Relaxed structures: Ba0.5Pb0.5SnO3/La0.5Bi0.5In0.25Lu0.75O3 on SrZrO3(001)

Each layer is strained to the substrate's lattice, and an alloy is one ordered cell. In a superlattice, the layers' middles were held while the interfaces relaxed.

Bulk La0.5Bi0.5In0.25Lu0.75O3, strained in its (001) plane, started from a⁻a⁻c⁺ tilts (La0.5Bi0.5In0.25Lu0.75O3), relaxed in r2SCAN:
{"group": "P-1", "cell": {"a": 5.812, "b": 5.812, "c": 8.415, "alpha": 90.02, "beta": 90.12, "gamma": 90.0}, "sites": [["Bi", "2i", 0.4685, 0.0118, 0.2452], ["In", "1a", 0, 0, 0], ["La", "2i", 0.0416, 0.508, 0.7504], ["Lu", "1b", 0, 0, 0.5], ["Lu", "1e", 0.5, 0.5, 0], ["Lu", "1h", 0.5, 0.5, 0.5], ["O", "2i", 0.0414, 0.8879, 0.2484], ["O", "2i", 0.1806, 0.3225, 0.4505], ["O", "2i", 0.1851, 0.3146, 0.0517], ["O", "2i", 0.3083, 0.8126, 0.9324], ["O", "2i", 0.3108, 0.8103, 0.5758], ["O", "2i", 0.4598, 0.371, 0.7505]]}

Bulk La0.5Bi0.5In0.25Lu0.75O3, strained in its (001) plane, started from a⁻a⁻c⁻ tilts (La0.5Bi0.5In0.25Lu0.75O3), relaxed in r2SCAN:
{"group": "P-1", "cell": {"a": 5.812, "b": 5.812, "c": 8.571, "alpha": 90.01, "beta": 90.05, "gamma": 90.0}, "sites": [["Bi", "2i", 0.4487, 0.9931, 0.2467], ["In", "1a", 0, 0, 0], ["La", "2i", 0.0341, 0.4822, 0.249], ["Lu", "1b", 0, 0, 0.5], ["Lu", "1e", 0.5, 0.5, 0], ["Lu", "1h", 0.5, 0.5, 0.5], ["O", "2i", 0.058, 0.9027, 0.2486], ["O", "2i", 0.1799, 0.6791, 0.5497], ["O", "2i", 0.1836, 0.6872, 0.9509], ["O", "2i", 0.2977, 0.1971, 0.0587], ["O", "2i", 0.3031, 0.1975, 0.4356], ["O", "2i", 0.4619, 0.5989, 0.2495]]}

A superlattice of the two layers (5 Ba, 6 Bi, 3 In, 7 La, 10 Lu, 72 O, 6 Pb and 11 Sn atoms), relaxed in r2SCAN:
120
Lattice="5.812 0 0 0 5.812 0 0.0111 -0.0596 49.9527" pbc="T T T"
O 4.064 1.06 0.062
O 4.808 4.016 0.227
O 0.212 0.164 2.033
O 2.626 2.85 2.112
Ba 2.918 5.772 2.098
Pb 0.031 2.833 2.196
O 4.386 4.323 3.931
Sn 0.006 -0.001 4.109
O 4.348 1.43 4.056
Sn 2.881 2.892 4.128
O 1.428 4.339 4.21
O 1.453 1.426 4.338
Ba 2.889 0.017 6.178
O 3.153 3.01 6.17
Pb 5.704 3.055 6.187
O 5.661 5.583 6.174
O 1.355 1.551 8.056
Sn 5.812 0 8.22
O 4.265 1.359 8.223
Sn 2.906 2.906 8.22
O 1.547 4.453 8.217
O 4.457 4.261 8.384
O 0.116 0.23 10.275
Pb 0.134 2.769 10.275
O 2.673 2.794 10.275
Ba 2.937 5.781 10.275
O 4.457 4.261 12.166
Sn 5.812 0 12.33
O 4.265 1.359 12.327
Sn 2.906 2.906 12.33
O 1.547 4.453 12.333
O 1.355 1.551 12.494
Ba 2.875 0.031 14.385
O 3.139 3.018 14.385
Pb 5.678 3.043 14.385
O 5.696 5.582 14.385
O 1.47 1.42 16.242
Sn 5.813 -0.002 16.449
Sn 2.864 2.907 16.445
O 1.413 4.33 16.351
O 4.37 1.478 16.527
O 4.349 4.35 16.621
Pb 5.774 2.805 18.428
Ba 2.902 -0.019 18.475
O 0.218 0.155 18.502
O 2.574 2.863 18.506
O 4.523 4.218 20.169
O 4.219 1.324 20.338
Sn 2.946 2.942 20.54
Sn 5.786 -0.006 20.562
O 1.679 4.589 20.825
O 1.364 1.555 20.884
O 3.305 2.804 22.537
O 5.292 5.744 22.544
La 2.874 0.237 22.637
Pb 0.062 2.961 22.592
O 1.183 1.718 24.213
O 1.882 4.776 24.298
In 0.051 -0.008 24.714
Lu 2.894 2.915 24.685
O 4.004 1.054 24.987
O 4.751 4.026 25.234
Bi 5.77 2.734 26.741
O 0.666 0.23 26.811
O 2.164 3.16 26.796
La 2.97 5.589 26.755
O 4.72 4.005 28.244
O 3.946 1.05 28.456
Lu 0.007 -0.006 28.908
Lu 2.922 2.907 28.905
O 1.877 4.749 29.341
O 1.117 1.798 29.549
La 2.86 0.228 31.019
O 3.666 2.657 31.016
O 5.161 5.559 31.028
Bi 0.082 3.074 31.055
O 1.093 1.77 32.555
O 1.832 4.714 32.689
In 5.816 -0.023 33.124
Lu 2.91 2.883 33.124
O 3.988 1.052 33.558
O 4.727 3.996 33.692
O 0.657 0.213 35.214
Bi 5.748 2.695 35.187
O 2.161 3.112 35.223
La 2.957 5.543 35.224
O 4.715 3.975 36.693
O 3.944 1.018 36.914
Lu 5.818 -0.032 37.331
Lu 2.912 2.874 37.331
O 1.88 4.73 37.748
O 1.109 1.773 37.968
La 2.867 0.205 39.438
O 3.663 2.636 39.439
O 5.167 5.535 39.448
Bi 0.075 3.052 39.475
O 1.102 1.749 40.958
O 1.833 4.695 41.093
In 0.011 -0.036 41.534
Lu 2.908 2.867 41.533
O 4.001 1.046 41.984
O 4.725 3.988 42.106
O 0.671 0.192 43.614
Bi 5.735 2.694 43.598
O 2.151 3.1 43.62
La 2.975 5.525 43.647
O 4.712 3.968 45.095
O 3.948 0.994 45.365
Lu 0.038 -0.038 45.713
Lu 2.879 2.857 45.725
O 1.904 4.731 46.127
O 1.137 1.731 46.413
La 2.868 0.208 47.811
O 3.614 2.682 47.805
O 5.269 5.473 47.853
Bi 5.813 3.047 47.987
O 1.144 1.6 49.469
O 1.717 4.65 49.557
Lu 2.964 2.868 49.941
Sn 5.786 5.745 49.889
